Relaxed structures: WZr on amorphous HfSiO4

The learned potential PET-MAD made the oxide and the electrode by melting and quenching. DFT then relaxed the atoms toward forces of 0.1 eV/Å.

A periodic stack of oxide and electrode (Hf19O76Si19W31Zr31), relaxed in r2SCAN:
176
Lattice="10.5 0 0 0 10.5 0 0 0 26.2046" pbc="T T T"
Si 3.352 4.217 0.114
Si 6.173 6.815 0.116
Si 6.513 3.779 0.176
O 2.939 8.488 0.252
Si 2.555 10.06 0.367
O 10.232 6.123 0.749
O 7.178 7.932 0.675
Si 3.385 7.07 0.936
O 6.338 0.209 0.958
Si 9.928 10.404 0.984
O 4.968 6.867 1.232
O 1.118 10.43 1.19
O 3.637 0.338 1.288
O 7.105 3.348 1.612
O 2.936 3.813 1.637
O 9.65 1.333 1.713
O 9.262 9.247 1.829
Si 5.088 0.385 2.064
O 0.011 3.497 2.247
O 2.572 6.975 2.3
Hf 7.33 9.092 2.287
Hf 10.468 5.469 2.604
Hf 8.556 2.826 2.78
Hf 0.883 1.556 2.905
O 5.031 1.687 3.019
O 5.403 9.6 3.032
Si 2.867 4.012 3.234
O 7.726 0.664 3.295
O 8.827 4.794 3.642
O 1.722 5.053 3.658
O 2.48 2.492 3.805
O 7.531 7.889 3.854
O 0.16 7.012 4.029
O 0.773 0.074 4.058
O 4.205 4.29 4.085
Hf 2.567 7.122 4.285
O 2.874 9.079 4.327
O 10.011 2.223 4.392
Si 7.298 1.147 4.746
O 7.41 2.798 4.656
O 4.586 7.212 4.75
Hf 4.392 2.23 4.856
O 5.905 0.728 5.441
Si 7.469 7.608 5.422
Hf 4.651 9.227 5.448
Si 10.323 7.106 5.612
Hf 8.506 4.447 5.724
O 3.421 0.718 5.831
O 7.074 6.04 5.836
Hf 1.734 10.076 5.763
O 8.412 0.652 5.876
Si 9.749 1.627 5.886
Hf 4.656 5.608 6.134
O 2.728 6.123 6.115
O 8.959 7.889 6.085
O 1.029 8.104 6.071
O 10.169 5.605 6.23
O 6.535 8.668 6.207
O 4.838 3.489 6.372
O 0.448 0.921 6.655
O 9.31 2.917 6.741
Zr 2.498 7.723 7.672
Zr 6.865 0.336 7.763
Zr 3.692 0.097 8.224
W 5.495 8.236 8.219
Zr 7.196 5.641 8.329
Zr 4.963 3.085 8.432
W 0.223 5.255 8.672
W 0.866 1.203 8.771
Zr 8.808 3.153 8.876
Zr 8.914 8.427 8.858
Zr 4.24 5.799 9.339
W 2.057 3.402 9.409
W 0.766 7.244 10.003
W 6.869 1.905 10.318
W 1.022 9.783 10.286
W 6.57 9.882 10.331
W 9.104 0.532 10.397
W 6.562 7.27 10.457
Zr 3.734 8.519 10.531
W 9.066 5.654 10.629
W 6.444 4.514 10.913
Zr 3.019 1.143 11
W 1.967 5.42 11.291
Zr 0.276 2.843 11.419
W 3.924 3.858 11.558
Zr 9.071 8.485 11.997
W 4.616 6.285 12.32
W 8.135 3.512 12.56
Zr 5.49 1.776 12.784
Zr 1.778 8.207 12.799
Zr 5.745 9.04 12.812
W 8.092 0.708 12.909
W 10.452 5.368 13.008
Zr 7.478 6.405 13.024
Zr 0.252 0.216 13.407
Zr 2.345 3.316 13.81
W 5.631 4.382 13.985
Zr 3.109 0.292 14.205
W 9.956 2.749 14.427
Zr 2.828 6.264 14.443
W 10.041 7.425 14.682
W 7.319 2.4 15.044
W 8.459 4.966 15.02
W 7.701 8.575 14.974
W 6.114 0.098 15.308
W 4.373 8.537 15.254
W 5.919 6.526 15.662
W 4.563 2.24 15.774
Zr 1.456 8.805 16.047
Zr 9.088 0.249 16.07
Zr 0.803 5.113 16.066
W 3.796 4.612 16.326
Zr 1.505 2.109 16.538
W 6.361 4.172 16.792
Zr 9.09 3.352 17.261
Zr 3.736 10.467 17.329
Zr 8.787 6.876 17.391
Zr 6.211 8.567 17.526
Zr 3.419 7.011 17.601
Zr 6.557 1.48 17.865
W 5.753 5.796 18.488
Zr 3.96 3.429 18.73
O 9.442 7.798 19.171
O 8.881 3.521 19.429
Si 8.407 5.142 19.477
O 2.214 2.148 19.899
Hf 0.124 2.635 20.032
O 10.059 0.794 20.133
O 6.88 5.345 20.205
O 9.387 5.688 20.716
Si 9.677 7.313 20.7
O 7.488 0.484 20.823
O 3.689 3.9 20.921
O 5.869 2.543 21.064
O 0.701 7.486 21.276
Si 9.004 0.802 21.363
Si 2.645 2.76 21.36
Hf 5.584 4.539 21.514
Si 6.266 1.132 21.73
O 9.095 2.404 21.805
O 1.205 3.491 21.77
O 8.667 8.041 21.769
O 5.035 0.117 21.883
O 6.275 7.542 22.517
O 3.001 1.862 22.646
O 9.494 10.421 22.594
O 1.74 9.761 22.724
O 4.479 5.705 22.793
O 7.027 4.357 22.89
Hf 1.669 7.691 22.941
Si 7.734 7.996 23.102
O 6.984 1.423 23.211
O 3.717 8.194 23.209
Hf 3.597 10.471 23.255
Si 4.97 7.118 23.375
Hf 8.276 3.14 23.567
Hf 1.052 3.688 23.842
O 1.189 5.855 23.809
O 7.422 9.333 23.99
Hf 0.281 10.458 24.05
O 0.113 1.97 24.077
O 8.371 6.939 24.157
O 9.699 4.406 24.379
O 0.375 8.245 24.384
O 4.934 0.149 24.722
O 5.413 7.146 24.933
Hf 6.782 0.357 25.028
Hf 10.047 6.402 24.995
O 2.247 0.103 25.085
O 2.409 3.491 25.248
O 7.228 2.689 25.357
O 9.457 10.456 25.659
O 3.05 5.816 26.15
O 4.898 3.73 26.167
O 6.902 5.354 26.189

A periodic stack of oxide and electrode (Hf19O76Si19W31Zr31), relaxed in r2SCAN:
176
Lattice="10.5 0 0 0 10.5 0 0 0 26.4658" pbc="T T T"
O 9.088 8.66 0.178
O 5.781 7.12 0.293
Si 1.948 7.455 0.349
O 9.349 1.074 0.513
Hf 5.963 3.684 0.514
O 4.193 0.331 0.769
O 6.397 1.748 0.885
O 6.418 9.621 0.926
O 1.985 8.932 1.032
O 4.354 5.003 1.106
Hf 2.365 0.592 1.347
O 9.28 6.455 1.407
Si 5.634 0.448 1.499
Si 5.946 8.164 1.528
O 0.411 4.137 1.668
Hf 2.357 4.277 1.749
O 2.117 6.532 1.714
Si 9.498 1.153 2.14
O 2.81 2.362 2.079
O 6.964 4.515 2.133
O 4.542 8.273 2.313
O 7.137 7.713 2.498
O 0.594 0.863 2.599
Hf 9.239 4.572 2.598
Hf 8.939 8.359 2.652
O 8.771 10.297 2.653
O 9.017 2.562 2.755
Hf 2.682 7.983 3.048
O 5.533 0.4 3.107
O 2.838 10.074 3.343
O 0.687 8.269 3.576
O 2.772 4.72 3.653
Si 6.387 4.655 3.673
O 10.353 5.602 3.928
O 5.404 5.926 3.912
O 5.641 3.273 4.081
Hf 1.606 0.819 4.467
O 7.777 4.903 4.463
O 8.948 8.395 4.647
Hf 4.783 9.899 4.647
O 1.364 2.743 4.822
O 3.646 7.633 4.807
Si 2.383 3.99 5.003
O 6.008 8.389 5.041
Si 10.49 8.558 5.047
Si 5.188 7.002 5.12
O 3.386 0.903 5.506
Si 0.151 5.702 5.484
O 0.591 9.985 5.554
Hf 5.197 2.384 5.779
O 5.921 0.505 5.902
O 3.604 3.667 6.028
O 1.601 5.095 5.951
O 0.307 7.267 6.062
O 9.583 4.825 6.292
O 5.708 6.19 6.466
Hf 7.572 5.143 6.71
O 6.58 3.368 6.791
Zr 2.837 0.341 7.736
Zr 10.06 3.37 7.883
Zr 6.011 9.961 7.89
Zr 2.82 4.546 8.001
Zr 0.502 7.119 8.488
W 3.79 8.471 8.605
Zr 5.597 6.464 8.762
Zr 6.386 3.1 8.979
W 1.786 2.108 9.4
W 8.569 5.325 9.406
W 8.005 8.087 9.438
Zr 10.046 10.38 9.808
W 7.288 0.442 10.127
W 0.776 4.485 10.103
W 2.813 6.473 10.077
W 4.595 0.935 10.267
W 9.152 2.62 10.261
W 3.781 3.588 10.488
Zr 2.123 9.454 10.453
W 5.173 8.69 10.802
Zr 10.346 7.102 11.371
Zr 7.276 6.316 11.471
W 6.714 3.097 11.785
W 4.721 5.681 11.861
W 8.032 9.057 11.941
Zr 1.277 1.979 12.052
W 2.14 4.946 12.298
W 8.841 1.174 12.373
W 6.182 0.432 12.635
W 2.853 7.575 12.604
Zr 9.509 4.233 12.686
Zr 3.515 10.227 12.824
Zr 4.391 2.809 13.267
W 5.694 8.094 13.425
Zr 0.393 9.438 13.429
W 8.596 7.185 13.834
W 6.559 5.116 13.886
W 0.886 6.399 14.125
W 7.328 2.45 14.444
W 10.1 1.713 14.591
W 3.89 5.696 14.574
Zr 1.663 3.545 14.711
Zr 8.104 10.054 14.805
W 5.138 0.092 15.162
W 2.505 0.823 15.192
Zr 2.913 8.349 15.435
Zr 9.301 4.789 15.577
Zr 6.615 7.552 15.985
W 10.026 7.827 15.961
W 6.624 4.468 16.349
Zr 4.175 2.969 16.452
W 0.473 10.38 16.452
Zr 1.67 5.654 16.712
W 6.532 1.393 16.795
Zr 8.983 2.079 17.085
Zr 4.532 6.033 17.448
Zr 1.405 2.374 17.622
Zr 8.648 9.598 17.824
Zr 3.837 10.364 17.759
Zr 8.706 6.256 17.906
Zr 1.239 8.307 18.219
Zr 6.656 3.347 18.808
Si 3.82 2.418 19.089
O 3.158 8.797 19.316
O 2.183 2.601 19.691
O 4.116 0.917 19.906
O 4.821 3.452 20.012
O 1.717 7.076 20.614
Si 3.149 7.903 20.625
O 7.391 3.203 20.905
O 4.433 6.919 20.895
Hf 1.644 2.684 21.612
O 10.236 2.237 21.805
O 1.465 4.647 21.768
Hf 4.216 0.468 21.881
Hf 5.582 3.538 21.9
Si 1.119 6.191 21.905
O 8.217 0.049 22.05
O 3.111 8.854 21.98
O 10.034 6.4 22.122
O 5.695 9.597 22.056
O 2.052 0.661 22.204
Hf 8.385 2.011 22.18
O 3.703 2.609 22.222
O 6.486 5.727 22.264
Si 4.993 6.38 22.352
O 6.058 1.613 22.487
O 4.186 4.997 22.645
Si 7.144 9.562 22.77
O 7.738 8.069 22.899
Hf 8.376 6.242 23.148
O 1.966 6.806 23.171
O 8.443 4.086 23.42
Si 3.013 8.01 23.439
O 4.539 7.416 23.528
O 4.023 0.608 24.013
O 1.811 2.667 23.967
Hf 1.802 0.373 24.126
Hf 3.766 3.757 24.232
O 8.134 1.842 24.449
O 7.021 10.102 24.377
O 10.371 10.412 24.431
Hf 5.721 1.417 24.539
O 2.438 9.034 24.506
Si 8.622 3.372 24.871
O 8.792 6.442 25.082
O 5.052 5.133 25.208
O 10.16 3.354 25.376
Si 1.202 2.941 25.48
Hf 8.809 10.383 25.524
O 4.66 2.663 25.723
O 7.63 3.923 25.995
O 2.244 4.029 26.039
O 3.244 6.972 25.956
O 0.611 7.085 26.022
O 1.555 1.416 26.074
Si 4.566 6.134 26.366
Si 9.517 7.088 26.368

A periodic stack of oxide and electrode (Hf19O76Si19W31Zr31), relaxed in r2SCAN:
176
Lattice="10.5 0 0 0 10.5 0 0 0 26.8855" pbc="T T T"
O 9.045 3.829 0.039
O 3.642 10.159 0.008
Si 8.646 9.081 0.307
O 1.645 3.414 0.419
O 8.269 0.165 0.562
O 5.391 7.928 0.607
O 1.159 0.636 0.67
Hf 7.301 4.434 0.681
O 4.05 2.044 1.03
Hf 10.417 4.64 1.125
O 2.422 8.148 1.336
O 6.883 2.454 1.555
Si 7.352 0.87 1.674
O 8.462 8.238 1.671
Hf 1.917 1.972 1.831
Hf 4.53 9.232 1.776
O 5.954 0.119 2.007
O 5.518 4.726 1.999
O 8.57 5.34 1.978
O 0.141 2.997 2.449
O 0.422 6.56 2.45
O 3.077 0.063 2.602
Hf 4.993 2.868 2.724
Si 1.8 7.435 2.683
O 8.317 0.809 3.043
O 3.041 3.36 3.119
Hf 8.865 7.002 3.137
O 2.981 6.538 3.347
O 5.047 8.283 3.454
Hf 5.008 6.081 3.567
O 1.397 8.767 3.64
O 6.964 6.662 3.807
Si 2.191 10.199 3.905
O 1.38 1.157 3.989
Hf 9.867 2.35 4.226
O 8.454 8.797 4.275
O 4.535 1.797 4.375
Si 8.284 10.405 4.438
O 5.614 4.155 4.47
O 8.13 3.219 4.608
O 9.422 6.062 4.989
Hf 6.478 8.264 5.128
O 6.772 10.396 5.056
Hf 2.688 2.894 5.152
O 3.112 9.928 5.212
O 9.427 0.673 5.253
O 0.628 3.436 5.308
Si 6.816 3.629 5.471
O 4.894 6.759 5.498
Hf 4.988 0.698 6.034
Hf 3.412 8.042 6.048
O 2.748 4.531 6.279
Hf 0.856 5.371 6.34
Si 8.428 6.087 6.298
O 6.314 2.398 6.431
O 7.275 4.892 6.428
O 1.686 7.204 6.545
O 5.184 9.145 6.518
O 7.592 7.431 6.562
O 3.298 1.771 6.659
O 9.576 5.817 7.401
Zr 2.779 4.574 8.633
Zr 6.51 2.143 8.707
Zr 9.934 2.752 8.677
Zr 4.797 9.083 8.709
Zr 3.486 1.387 8.753
Zr 6.056 5.276 8.781
Zr 2.027 7.533 8.797
Zr 0.861 10.451 9.247
Zr 10.171 5.436 9.399
Zr 7.382 7.871 10.069
Zr 8.802 0.751 10.443
W 1.428 2.55 10.423
W 4.21 6.688 10.442
W 7.851 4.058 10.486
W 5.799 0.294 10.733
W 3.001 9.811 10.822
Zr 4.594 3.475 10.924
Zr 0.005 8.199 11.046
W 1.809 5.381 11.18
W 6.16 5.747 11.827
W 9.982 3.376 11.873
W 8.687 6.265 12.033
W 6.818 2.229 12.119
W 5.05 8.442 12.204
W 7.585 9.569 12.239
Zr 0.787 0.437 12.575
W 2.26 8.354 12.817
Zr 2.292 3.183 13.035
W 3.528 6.022 13.154
Zr 4.303 0.635 13.345
W 0.389 5.679 13.321
W 8.671 1.161 13.547
Zr 8.017 4.264 13.823
Zr 9.728 8.533 13.962
Zr 5.032 3.884 14.272
W 6.379 6.946 14.273
W 6.553 9.836 14.674
W 4.115 8.51 14.805
Zr 10.466 3.023 14.968
W 1.719 7.189 15.172
W 1.732 10.002 15.247
W 7.051 2.137 15.405
W 2.183 4.713 15.386
W 9.511 5.947 15.633
W 9.686 0.398 15.924
Zr 2.711 2.141 15.932
W 4.291 6.086 16.093
W 8.103 8.332 16.13
W 6.812 5.329 16.246
W 4.503 0.289 16.307
W 0.123 8.364 16.918
W 6.995 0.412 17.135
Zr 8.676 3.338 17.385
Zr 5.773 8.128 17.53
Zr 2.874 8.317 17.526
Zr 5.442 2.984 17.683
Zr 0.99 5.684 17.784
Zr 1.266 0.375 18.057
Zr 8.417 6.703 18.337
Zr 8.837 9.867 18.688
Zr 4.584 0.079 19.064
O 6.748 7.566 19.366
O 0.663 4.443 19.661
Zr 0.639 8.204 19.753
O 8.587 3.892 19.866
Si 9.653 5.242 20.08
O 6.003 3.276 20.176
O 3.126 3.612 20.283
O 7.935 9.763 20.703
Si 1.774 4.241 20.849
O 5.633 0.572 20.913
Si 7.474 3.295 20.897
Hf 4.446 2.413 21.159
Hf 7.482 7.87 21.186
O 7.97 1.807 21.285
O 2.108 5.731 21.424
Si 7.153 0.44 21.501
O 9.81 5.245 21.722
O 0.99 3.315 21.931
O 1.657 8.26 21.936
O 5.795 7.535 22.203
O 7.355 4.119 22.289
O 8.917 7.549 22.541
Si 1.965 6.795 22.621
O 3.251 3.273 22.974
Si 9.63 6.193 23.018
O 7.147 10.426 23.035
O 5.435 2.164 23.062
Hf 2.225 9.892 23.112
O 1.536 1.206 23.327
Si 1.69 2.795 23.284
O 3.414 6.872 23.383
O 4.127 9.995 23.356
Si 5.043 6.96 23.489
O 0.674 6.414 23.559
O 5.647 5.402 23.669
Si 7.203 4.648 23.813
Hf 5.61 0.49 24.103
O 8.566 5.481 24.078
Hf 4.596 3.586 24.469
O 1.201 3.527 24.642
O 1.787 9.218 24.83
O 5.465 7.708 24.859
O 6.673 3.648 24.99
O 3.904 1.87 25.283
O 3.363 4.644 25.599
Si 1.809 4.336 25.934
O 5.877 0.698 26.109
O 7.592 8.505 26.092
Si 6.318 7.508 26.247
O 0.867 5.536 26.472
O 6.792 5.982 26.467
Si 4.382 1.075 26.625
O 10.167 8.912 26.731
Hf 1.558 9.396 26.768
